Relaxed structures: C2/c Pd5B2(100) on Fm-3m NiSi2(110)

3 cells of Pd5B2(100) on 4 of NiSi2(110), with [001] along [001]; the film is strained by +2.1% and −1.9% in the plane and −0.1% along its normal. The learned potential PET-MAD placed the film on the substrate, for up to three pairs of terminations. DFT then relaxed up to 6 Å on each side of the interface, with the rest of the substrate held and the rest of the film rigid, and the same atoms of each slab alone.

The interface (24 B, 28 Ni, 60 Pd and 56 Si atoms), relaxed in r2SCAN+rVV10:
168
Lattice="0 5.3745 0 -15.2015 0 0 0 0 38.4" pbc="T T F"
Si -13.297 1.429 7
Si -9.497 1.429 7
Si -5.696 1.429 7
Si -1.896 1.429 7
Si -13.297 3.952 6.997
Si -9.496 3.952 6.997
Si -5.696 3.952 6.997
Si -1.895 3.952 6.997
Ni -15.198 0.004 7.109
Ni -11.398 0.004 7.109
Ni -7.597 0.004 7.109
Ni -3.797 0.004 7.109
Si -15.199 1.353 8.897
Si -11.399 1.353 8.897
Si -7.598 1.353 8.897
Si -3.798 1.353 8.897
Si -15.2 4.027 8.895
Si -11.4 4.027 8.895
Si -7.599 4.027 8.895
Si -3.799 4.027 8.895
Ni -13.3 2.69 9.048
Ni -9.499 2.69 9.048
Ni -5.699 2.69 9.048
Ni -1.899 2.69 9.048
Ni -11.401 0.001 10.84
Ni -7.601 0.001 10.84
Ni -3.801 0.001 10.84
Ni 0 0.001 10.84
Si -13.301 1.33 10.846
Si -9.5 1.33 10.846
Si -5.7 1.33 10.846
Si -1.9 1.33 10.846
Si -13.302 4.046 10.848
Si -9.501 4.046 10.848
Si -5.701 4.046 10.848
Si -1.9 4.046 10.848
Si -11.401 1.344 12.725
Si -7.601 1.344 12.725
Si -3.8 1.344 12.725
Si 0 1.344 12.725
Ni -13.301 2.687 12.725
Ni -9.501 2.687 12.725
Ni -5.701 2.687 12.725
Ni -1.9 2.687 12.725
Si -11.401 4.031 12.725
Si -7.601 4.031 12.725
Si -3.8 4.031 12.725
Si 0 4.031 12.725
Si -13.308 1.335 14.627
Si -9.491 1.341 14.64
Si -5.702 1.346 14.635
Si -1.901 1.336 14.617
Si -13.307 4.037 14.629
Si -9.49 4.032 14.641
Si -5.702 4.025 14.637
Si -1.901 4.034 14.619
Ni -11.397 5.374 14.552
Ni -7.592 5.374 14.607
Ni -3.805 5.373 14.631
Ni -0.006 5.372 14.597
Si -11.402 1.372 16.44
Ni -1.893 2.683 16.449
Si -11.404 3.999 16.438
Si -15.191 1.344 16.533
Ni -13.309 2.685 16.494
Ni -9.493 2.686 16.52
Ni -5.691 2.684 16.497
Si -15.191 4.026 16.536
Si -7.606 1.341 16.561
Si -3.792 1.346 16.573
Si -7.608 4.027 16.559
Si -3.791 4.018 16.568
Ni -11.423 5.371 18.11
Ni -15.098 5.373 18.294
Ni -7.693 5.37 18.325
Si -5.688 1.317 18.434
Si -1.875 1.341 18.39
Si -5.69 4.039 18.436
Si -1.877 4.018 18.387
Ni -3.783 5.365 18.359
Si -9.585 1.328 18.496
Si -13.252 1.368 18.493
Si -13.252 4.003 18.496
Si -9.585 4.037 18.504
Pd -11.481 1.367 20.233
Pd -6.438 2.677 20.226
Pd -11.47 3.999 20.234
Pd -1.494 2.683 20.293
Pd -6.268 5.363 20.445
Pd -1.415 5.366 20.359
Pd -14.151 1.353 20.817
Pd -14.149 4.072 20.835
Pd -8.849 1.387 20.868
Pd -3.902 1.362 20.852
Pd -8.848 4.027 20.863
Pd -3.904 4.039 20.86
B -12.609 0.011 21.649
B -10.359 2.709 21.734
B -7.68 0.036 21.933
B -2.721 0.046 21.939
B -5.157 2.72 21.882
B -0.141 2.722 21.902
Pd -11.349 1.231 22.898
Pd -1.209 1.222 22.892
Pd -6.282 1.252 22.907
Pd -11.692 3.92 22.897
Pd -6.596 3.907 22.887
Pd -1.574 3.911 22.877
Pd -13.864 0.147 23.554
Pd -8.858 0.087 23.641
Pd -4.023 2.726 23.632
Pd -14.209 2.824 23.636
Pd -9.145 2.783 23.573
Pd -3.833 0.035 23.662
B -15.097 1.429 24.93
B -10.07 1.459 24.928
B -12.988 4.165 24.91
B -4.999 1.434 24.975
B -7.947 4.108 24.951
B -2.841 4.109 24.976
Pd -11.956 2.33 25.323
Pd -6.895 2.311 25.328
Pd -1.798 2.302 25.333
Pd -11.1 5.012 25.334
Pd -6.055 4.995 25.338
Pd -0.944 4.993 25.306
Pd -13.715 0.371 26.38
Pd -8.647 0.371 26.38
Pd -3.58 0.371 26.38
Pd -14.401 3.059 26.383
Pd -9.334 3.059 26.383
Pd -4.266 3.059 26.383
Pd -11.04 1.151 27.643
Pd -5.973 1.151 27.643
Pd -0.906 1.151 27.643
Pd -12.007 3.839 27.643
Pd -6.94 3.839 27.643
Pd -1.873 3.839 27.643
B -13.008 1.952 27.754
B -7.941 1.952 27.754
B -2.874 1.952 27.754
B -15.108 4.639 27.757
B -10.041 4.639 27.757
B -4.973 4.639 27.757
Pd -13.652 0.412 29.045
Pd -8.585 0.412 29.045
Pd -3.517 0.412 29.045
Pd -14.461 3.098 29.047
Pd -9.394 3.098 29.047
Pd -4.327 3.098 29.047
Pd -11.918 2.34 30.181
Pd -6.851 2.34 30.181
Pd -1.784 2.34 30.181
Pd -11.126 5.028 30.181
Pd -6.059 5.028 30.181
Pd -0.992 5.028 30.181
B -12.769 0.682 31.018
B -7.702 0.682 31.018
B -2.635 0.682 31.018
B -10.277 3.37 31.017
B -5.21 3.37 31.017
B -0.142 3.37 31.017
Pd -14.617 1.489 31.477
Pd -9.55 1.489 31.477
Pd -4.483 1.489 31.477
Pd -13.494 4.176 31.476
Pd -8.427 4.176 31.476
Pd -3.359 4.176 31.476

The strained slab of C2/c Pd5B2(100) alone (24 B and 60 Pd atoms), relaxed in r2SCAN+rVV10:
84
Lattice="0 5.3745 0 -15.2015 0 0 0 0 25.6" pbc="T T F"
Pd -11.164 1.132 7.129
Pd -6.097 1.131 7.129
Pd -1.029 1.132 7.13
Pd -11.883 3.819 7.129
Pd -6.816 3.818 7.129
Pd -1.748 3.819 7.129
Pd -13.61 1.913 8.241
Pd -8.543 1.913 8.241
Pd -3.476 1.913 8.241
Pd -14.504 4.6 8.24
Pd -9.437 4.6 8.24
Pd -4.37 4.599 8.24
B -12.525 0.036 8.406
B -7.459 0.036 8.406
B -2.391 0.036 8.407
B -10.521 2.723 8.406
B -5.455 2.723 8.406
B -0.387 2.723 8.407
Pd -11.158 1.175 9.775
Pd -6.091 1.176 9.775
Pd -1.023 1.175 9.776
Pd -11.89 3.863 9.775
Pd -6.822 3.863 9.775
Pd -1.755 3.862 9.775
Pd -13.686 0.41 10.655
Pd -8.618 0.409 10.655
Pd -3.551 0.409 10.655
Pd -14.429 3.097 10.656
Pd -9.362 3.097 10.656
Pd -4.295 3.097 10.657
B -15.119 1.487 11.853
B -10.052 1.487 11.853
B -4.984 1.487 11.853
B -12.996 4.174 11.852
B -7.929 4.174 11.852
B -2.862 4.174 11.852
Pd -11.991 2.306 12.195
Pd -6.924 2.306 12.195
Pd -1.857 2.306 12.196
Pd -11.057 4.993 12.195
Pd -5.99 4.993 12.195
Pd -0.923 4.992 12.195
Pd -13.715 0.36 13.348
Pd -8.648 0.36 13.348
Pd -3.58 0.36 13.348
Pd -14.401 3.048 13.351
Pd -9.334 3.048 13.351
Pd -4.266 3.048 13.351
Pd -11.041 1.14 14.61
Pd -5.973 1.14 14.61
Pd -0.906 1.14 14.61
Pd -12.007 3.828 14.611
Pd -6.94 3.828 14.611
Pd -1.873 3.828 14.611
B -13.008 1.941 14.721
B -7.941 1.941 14.721
B -2.874 1.941 14.721
B -15.108 4.629 14.725
B -10.041 4.629 14.725
B -4.974 4.629 14.725
Pd -13.652 0.401 16.012
Pd -8.585 0.401 16.012
Pd -3.518 0.401 16.012
Pd -14.461 3.087 16.014
Pd -9.394 3.087 16.014
Pd -4.327 3.087 16.014
Pd -11.918 2.329 17.148
Pd -6.851 2.329 17.148
Pd -1.784 2.329 17.148
Pd -11.126 5.017 17.149
Pd -6.059 5.017 17.149
Pd -0.992 5.017 17.149
B -12.769 0.671 17.986
B -7.702 0.671 17.986
B -2.635 0.671 17.986
B -10.277 3.36 17.985
B -5.21 3.36 17.985
B -0.143 3.36 17.985
Pd -14.617 1.478 18.444
Pd -9.55 1.478 18.444
Pd -4.483 1.478 18.444
Pd -13.494 4.165 18.443
Pd -8.427 4.165 18.443
Pd -3.359 4.165 18.443

The interface (24 B, 28 Ni, 60 Pd and 56 Si atoms), relaxed in r2SCAN+rVV10:
168
Lattice="0 5.3745 0 -15.2015 0 0 0 0 38.4" pbc="T T F"
Si -13.297 1.429 6.871
Si -9.497 1.429 6.871
Si -5.696 1.429 6.871
Si -1.896 1.429 6.871
Si -13.297 3.952 6.869
Si -9.496 3.952 6.869
Si -5.696 3.952 6.869
Si -1.895 3.952 6.869
Ni -15.198 0.004 6.981
Ni -11.398 0.004 6.981
Ni -7.597 0.004 6.981
Ni -3.797 0.004 6.981
Si -15.199 1.353 8.768
Si -11.399 1.353 8.768
Si -7.598 1.353 8.768
Si -3.798 1.353 8.768
Si -15.2 4.027 8.767
Si -11.4 4.027 8.767
Si -7.599 4.027 8.767
Si -3.799 4.027 8.767
Ni -13.3 2.69 8.919
Ni -9.499 2.69 8.919
Ni -5.699 2.69 8.919
Ni -1.899 2.69 8.919
Ni -11.401 0.001 10.711
Ni -7.601 0.001 10.711
Ni -3.801 0.001 10.711
Ni 0 0.001 10.711
Si -13.301 1.33 10.717
Si -9.5 1.33 10.717
Si -5.7 1.33 10.717
Si -1.9 1.33 10.717
Si -13.302 4.046 10.719
Si -9.501 4.046 10.719
Si -5.701 4.046 10.719
Si -1.9 4.046 10.719
Si -11.401 1.344 12.596
Si -7.601 1.344 12.596
Si -3.8 1.344 12.596
Si 0 1.344 12.596
Ni -13.301 2.687 12.596
Ni -9.501 2.687 12.596
Ni -5.701 2.687 12.596
Ni -1.9 2.687 12.596
Si -11.401 4.031 12.596
Si -7.601 4.031 12.596
Si -3.8 4.031 12.596
Si 0 4.031 12.596
Ni 0 5.369 14.432
Ni -11.391 0 14.468
Ni -7.608 0.011 14.498
Si -13.297 1.329 14.51
Si -5.696 1.345 14.488
Si -1.905 1.334 14.503
Si -9.505 1.359 14.517
Si -13.291 4.021 14.52
Si -9.502 4.033 14.505
Si -1.908 4.021 14.511
Si -5.702 4.053 14.472
Ni -3.801 5.373 14.476
Ni -5.688 2.718 16.295
Si -0.012 3.963 16.299
Si -11.398 1.338 16.425
Si -3.801 1.338 16.42
Si -0.009 1.327 16.362
Si -7.593 1.393 16.419
Ni -13.297 2.653 16.392
Ni -9.493 2.712 16.381
Ni -1.925 2.656 16.383
Si -11.42 4.021 16.407
Si -7.593 4.063 16.441
Si -3.777 4.054 16.436
Ni -0.015 5.272 18.015
Ni -3.723 0.024 18.232
Ni -7.572 0.079 18.215
Si -5.67 1.477 18.249
Si -5.688 4.089 18.206
Ni -11.499 5.348 18.168
Si -9.462 4.149 18.317
Si -13.422 1.279 18.377
Si -9.489 1.403 18.357
Si -1.846 1.357 18.41
Si -13.342 3.969 18.395
Si -1.882 3.982 18.401
Pd -15.175 3.435 19.91
Pd -10.355 2.883 20.056
Pd -5.477 0.141 20.176
Pd -5.358 2.856 20.16
Pd -10.323 0.225 20.345
Pd -0.376 0.828 20.27
Pd -3.052 1.334 20.692
Pd -7.91 1.473 20.713
Pd -12.974 1.462 20.769
Pd -2.593 4.044 20.837
Pd -7.879 4.147 20.758
Pd -12.709 4.103 20.857
B -9.113 2.759 21.808
B -4.014 2.791 21.844
B -14.25 2.868 21.768
B -6.72 0.086 21.859
B -11.696 0.16 21.917
B -1.605 0.265 21.867
Pd -5.834 1.844 22.646
Pd -0.93 2.206 22.551
Pd -4.838 4.536 22.65
Pd -14.931 4.793 22.57
Pd -10.896 1.909 22.673
Pd -9.935 4.515 22.728
Pd -13.542 2.158 23.648
Pd -8.391 2.139 23.723
Pd -2.247 4.881 23.728
Pd -3.387 2.164 23.775
Pd -12.43 4.847 23.779
Pd -7.34 4.827 23.753
B -14.296 0.285 24.386
B -9.215 0.275 24.377
B -4.154 0.261 24.36
B -6.521 2.947 24.351
B -11.656 2.952 24.373
B -1.513 2.984 24.415
Pd -10.776 1.303 25.365
Pd -5.709 1.303 25.365
Pd -0.641 1.303 25.365
Pd -15.135 3.991 25.364
Pd -10.068 3.991 25.364
Pd -5.001 3.991 25.364
Pd -13.31 0.521 26.302
Pd -8.243 0.521 26.302
Pd -3.176 0.521 26.302
Pd -12.602 3.209 26.301
Pd -7.534 3.209 26.301
Pd -2.467 3.209 26.301
B -11.889 1.616 27.479
B -6.822 1.616 27.479
B -1.755 1.616 27.479
B -14.028 4.304 27.478
B -8.961 4.304 27.478
B -3.894 4.304 27.478
Pd -15.047 2.455 27.865
Pd -9.98 2.455 27.865
Pd -4.913 2.455 27.865
Pd -10.868 5.142 27.866
Pd -5.801 5.142 27.866
Pd -0.734 5.142 27.866
Pd -13.296 0.491 28.963
Pd -8.229 0.491 28.963
Pd -3.162 0.491 28.963
Pd -12.623 3.179 28.96
Pd -7.555 3.179 28.96
Pd -2.488 3.179 28.96
Pd -10.861 1.274 30.375
Pd -5.794 1.274 30.375
Pd -0.727 1.274 30.375
B -13.959 2.114 30.364
B -8.892 2.114 30.364
B -3.825 2.114 30.364
Pd -15.066 3.961 30.371
Pd -9.999 3.961 30.371
Pd -4.932 3.961 30.371
B -11.967 4.801 30.369
B -6.9 4.801 30.369
B -1.833 4.801 30.369
Pd -13.354 0.519 31.603
Pd -8.287 0.519 31.603
Pd -3.22 0.519 31.603
Pd -12.578 3.204 31.6
Pd -7.51 3.204 31.6
Pd -2.443 3.204 31.6

The strained slab of C2/c Pd5B2(100) alone (24 B and 60 Pd atoms), relaxed in r2SCAN+rVV10:
84
Lattice="0 5.3745 0 -15.2015 0 0 0 0 25.6" pbc="T T F"
Pd -10.814 1.358 7.031
Pd -5.747 1.359 7.03
Pd -0.68 1.359 7.03
Pd -15.123 4.046 7.03
Pd -10.056 4.045 7.03
Pd -4.988 4.047 7.03
B -14.474 2.439 8.24
B -9.407 2.439 8.241
B -4.34 2.439 8.239
B -11.462 5.127 8.242
B -6.395 5.127 8.242
B -1.328 5.127 8.241
Pd -13.41 0.577 8.328
Pd -8.343 0.576 8.328
Pd -3.276 0.577 8.328
Pd -12.526 3.264 8.328
Pd -7.459 3.264 8.327
Pd -2.392 3.264 8.328
Pd -10.765 1.348 9.665
Pd -5.697 1.347 9.665
Pd -0.631 1.347 9.665
Pd -15.17 4.034 9.664
Pd -10.103 4.035 9.665
Pd -5.036 4.033 9.664
Pd -13.421 2.098 10.797
Pd -8.354 2.098 10.797
Pd -3.287 2.098 10.798
Pd -12.512 4.785 10.797
Pd -7.444 4.785 10.797
Pd -2.378 4.785 10.798
B -14.436 0.227 11.117
B -9.368 0.228 11.117
B -4.302 0.227 11.117
B -11.497 2.914 11.121
B -6.43 2.914 11.121
B -1.363 2.914 11.12
Pd -10.784 1.331 12.332
Pd -5.717 1.331 12.332
Pd -0.65 1.331 12.332
Pd -15.144 4.019 12.331
Pd -10.077 4.019 12.331
Pd -5.01 4.019 12.331
Pd -13.319 0.549 13.269
Pd -8.252 0.549 13.269
Pd -3.185 0.549 13.269
Pd -12.61 3.237 13.268
Pd -7.543 3.237 13.268
Pd -2.476 3.237 13.268
B -11.898 1.644 14.445
B -6.831 1.644 14.445
B -1.764 1.644 14.445
B -14.037 4.332 14.445
B -8.969 4.332 14.445
B -3.902 4.332 14.445
Pd -15.056 2.483 14.832
Pd -9.989 2.483 14.832
Pd -4.922 2.483 14.832
Pd -10.877 5.17 14.833
Pd -5.81 5.17 14.833
Pd -0.743 5.17 14.833
Pd -13.305 0.519 15.93
Pd -8.238 0.519 15.93
Pd -3.171 0.519 15.93
Pd -12.631 3.207 15.926
Pd -7.564 3.207 15.926
Pd -2.497 3.207 15.926
Pd -10.87 1.302 17.342
Pd -5.802 1.302 17.342
Pd -0.735 1.302 17.342
B -13.968 2.142 17.331
B -8.9 2.142 17.331
B -3.833 2.142 17.331
Pd -15.075 3.989 17.338
Pd -10.007 3.989 17.338
Pd -4.94 3.989 17.338
B -11.976 4.829 17.336
B -6.909 4.829 17.336
B -1.842 4.829 17.336
Pd -13.363 0.547 18.57
Pd -8.296 0.547 18.57
Pd -3.228 0.547 18.57
Pd -12.586 3.232 18.567
Pd -7.519 3.232 18.567
Pd -2.452 3.232 18.567

The interface (24 B, 28 Ni, 60 Pd and 56 Si atoms), relaxed in r2SCAN+rVV10:
168
Lattice="0 5.3745 0 -15.2015 0 0 0 0 38.4" pbc="T T F"
Si -13.297 1.429 6.874
Si -9.497 1.429 6.874
Si -5.696 1.429 6.874
Si -1.896 1.429 6.874
Si -13.297 3.952 6.872
Si -9.496 3.952 6.872
Si -5.696 3.952 6.872
Si -1.895 3.952 6.872
Ni -15.198 0.004 6.984
Ni -11.398 0.004 6.984
Ni -7.597 0.004 6.984
Ni -3.797 0.004 6.984
Si -15.199 1.353 8.771
Si -11.399 1.353 8.771
Si -7.598 1.353 8.771
Si -3.798 1.353 8.771
Si -15.2 4.027 8.77
Si -11.4 4.027 8.77
Si -7.599 4.027 8.77
Si -3.799 4.027 8.77
Ni -13.3 2.69 8.923
Ni -9.499 2.69 8.923
Ni -5.699 2.69 8.923
Ni -1.899 2.69 8.923
Ni -11.401 0.001 10.714
Ni -7.601 0.001 10.714
Ni -3.801 0.001 10.714
Ni 0 0.001 10.714
Si -13.301 1.33 10.72
Si -9.5 1.33 10.72
Si -5.7 1.33 10.72
Si -1.9 1.33 10.72
Si -13.302 4.046 10.722
Si -9.501 4.046 10.722
Si -5.701 4.046 10.722
Si -1.9 4.046 10.722
Si -11.401 1.344 12.6
Si -7.601 1.344 12.6
Si -3.8 1.344 12.6
Si 0 1.344 12.6
Ni -13.301 2.687 12.6
Ni -9.501 2.687 12.6
Ni -5.701 2.687 12.6
Ni -1.9 2.687 12.6
Si -11.401 4.031 12.6
Si -7.601 4.031 12.6
Si -3.8 4.031 12.6
Si 0 4.031 12.6
Ni -3.817 0.003 14.448
Si -13.281 1.298 14.444
Ni -7.617 0.02 14.496
Si -1.914 1.34 14.483
Si -9.505 1.358 14.544
Si -5.725 1.365 14.527
Si -13.306 4.024 14.478
Si -9.483 4.009 14.54
Si -1.911 4.037 14.498
Si -5.721 4.051 14.513
Ni -11.382 5.344 14.51
Ni -0.009 5.373 14.46
Si -3.823 1.408 16.313
Ni -13.308 2.619 16.261
Si -15.196 3.957 16.334
Si -0.023 1.292 16.383
Ni -9.518 2.684 16.447
Ni -5.724 2.746 16.392
Ni -1.898 2.691 16.355
Si -3.806 4.047 16.389
Si -11.404 1.295 16.453
Si -7.602 1.359 16.479
Si -11.426 4.013 16.468
Si -7.623 4.071 16.482
Ni -3.807 0.115 18.055
Si -13.41 1.212 18.132
Ni -0.023 5.219 18.138
Si -1.824 1.216 18.155
Si -13.293 3.813 18.197
Ni -7.535 0.032 18.287
Ni -11.478 5.363 18.326
Si -5.662 1.453 18.371
Si -9.584 4.004 18.364
Si -9.532 1.34 18.511
Si -2.013 3.965 18.462
Si -5.607 4.101 18.456
Pd -3.019 1.881 20.009
Pd -12.573 2.062 20.11
B -5.203 2.662 20.068
Pd -7.495 1.886 20.162
B -9.648 2.652 20.167
Pd -3.794 4.435 20.297
Pd -13.674 4.772 20.253
Pd -8.662 4.54 20.419
B -1.933 0.306 20.727
Pd -1.09 3.777 20.719
B -6.776 0.013 20.772
B -11.779 0.159 20.782
B -14.426 2.856 20.791
Pd -0.21 1.177 21.539
Pd -5.195 1.126 21.637
Pd -10.215 1.189 21.601
Pd -11.023 3.831 21.603
Pd -5.989 3.759 21.741
Pd -3.318 3.009 22.644
Pd -2.673 0.267 22.669
Pd -12.793 0.358 22.676
Pd -7.712 0.38 22.699
Pd -13.592 3.016 22.67
Pd -8.493 3.05 22.69
B -9.208 1.479 23.915
B -4.109 1.476 23.856
B -14.282 1.452 23.954
B -7.104 4.131 23.969
B -2.04 4.12 24.033
B -12.16 4.164 23.961
Pd -0.086 4.924 24.009
Pd -1.019 2.245 24.094
Pd -11.159 2.28 24.129
Pd -10.195 4.966 24.087
Pd -5.134 4.963 24.122
Pd -6.065 2.262 24.167
Pd -12.889 0.345 25.347
Pd -7.822 0.345 25.347
Pd -2.755 0.345 25.347
Pd -13.575 3.033 25.35
Pd -8.508 3.033 25.35
Pd -3.441 3.033 25.35
Pd -10.221 1.116 26.562
Pd -5.154 1.116 26.562
Pd -0.087 1.116 26.562
Pd -11.176 3.804 26.562
Pd -6.108 3.804 26.562
Pd -1.041 3.804 26.562
B -12.181 1.918 26.816
B -7.114 1.918 26.816
B -2.047 1.918 26.816
B -14.284 4.606 26.824
B -9.217 4.606 26.824
B -4.15 4.606 26.824
Pd -12.867 0.337 28.047
Pd -7.8 0.337 28.047
Pd -2.733 0.337 28.047
Pd -13.592 3.023 28.048
Pd -8.525 3.023 28.048
Pd -3.458 3.023 28.048
Pd -11.059 2.252 28.947
Pd -5.992 2.252 28.947
Pd -0.925 2.252 28.947
Pd -10.33 4.94 28.943
Pd -5.263 4.94 28.943
Pd -0.196 4.94 28.943
B -11.68 0.707 30.307
B -6.613 0.707 30.307
B -1.546 0.707 30.307
B -14.784 3.393 30.307
B -9.717 3.393 30.307
B -4.65 3.393 30.307
Pd -13.667 1.552 30.484
Pd -8.599 1.552 30.484
Pd -3.532 1.552 30.484
Pd -12.798 4.239 30.484
Pd -7.731 4.239 30.484
Pd -2.664 4.239 30.484
Pd -11.075 2.306 31.592
Pd -6.007 2.306 31.592
Pd -0.94 2.306 31.592
Pd -10.328 4.995 31.588
Pd -5.261 4.995 31.588
Pd -0.194 4.995 31.588

The strained slab of C2/c Pd5B2(100) alone (24 B and 60 Pd atoms), relaxed in r2SCAN+rVV10:
84
Lattice="0 5.3745 0 -15.2015 0 0 0 0 25.6" pbc="T T F"
Pd -12.695 1.911 7.146
Pd -7.627 1.911 7.147
Pd -2.56 1.911 7.146
Pd -13.812 4.598 7.145
Pd -8.744 4.597 7.146
Pd -3.678 4.598 7.147
B -11.966 0.018 7.583
B -6.897 0.018 7.584
B -1.831 0.018 7.583
B -14.541 2.706 7.584
B -9.473 2.705 7.584
B -4.407 2.705 7.585
Pd -10.331 1.042 8.421
Pd -5.263 1.042 8.424
Pd -0.196 1.042 8.423
Pd -11.109 3.729 8.422
Pd -6.041 3.729 8.424
Pd -0.974 3.729 8.422
Pd -12.841 0.302 9.555
Pd -7.775 0.302 9.555
Pd -2.707 0.302 9.555
Pd -13.666 2.99 9.557
Pd -8.599 2.989 9.557
Pd -3.531 2.99 9.557
B -14.315 1.447 10.861
B -9.248 1.447 10.862
B -4.181 1.447 10.861
B -12.194 4.134 10.861
B -7.126 4.134 10.86
B -2.059 4.134 10.861
Pd -10.231 4.928 10.95
Pd -11.211 2.241 10.95
Pd -6.144 2.241 10.951
Pd -1.076 2.241 10.951
Pd -5.164 4.928 10.951
Pd -0.096 4.928 10.95
Pd -12.912 0.349 12.226
Pd -7.844 0.349 12.226
Pd -2.777 0.349 12.226
Pd -13.598 3.037 12.229
Pd -8.53 3.037 12.229
Pd -3.463 3.037 12.229
Pd -10.244 1.12 13.441
Pd -5.176 1.12 13.441
Pd -0.109 1.12 13.441
Pd -11.198 3.808 13.441
Pd -6.131 3.808 13.441
Pd -1.064 3.808 13.441
B -12.204 1.922 13.695
B -7.137 1.922 13.695
B -2.07 1.922 13.695
B -14.306 4.61 13.703
B -9.239 4.61 13.703
B -4.172 4.61 13.703
Pd -12.889 0.341 14.925
Pd -7.822 0.341 14.925
Pd -2.755 0.341 14.925
Pd -13.614 3.027 14.927
Pd -8.547 3.027 14.927
Pd -3.48 3.027 14.927
Pd -11.082 2.256 15.826
Pd -6.015 2.256 15.826
Pd -0.948 2.256 15.826
Pd -10.352 4.944 15.822
Pd -5.285 4.944 15.822
Pd -0.218 4.944 15.822
B -11.702 0.711 17.186
B -6.635 0.711 17.186
B -1.568 0.711 17.186
B -14.807 3.397 17.186
B -9.74 3.397 17.186
B -4.672 3.397 17.186
Pd -13.689 1.556 17.363
Pd -8.622 1.556 17.363
Pd -3.554 1.556 17.363
Pd -12.821 4.244 17.363
Pd -7.754 4.244 17.363
Pd -2.686 4.244 17.363
Pd -11.097 2.31 18.471
Pd -6.03 2.31 18.471
Pd -0.963 2.31 18.471
Pd -10.351 4.999 18.467
Pd -5.283 4.999 18.467
Pd -0.216 4.999 18.467
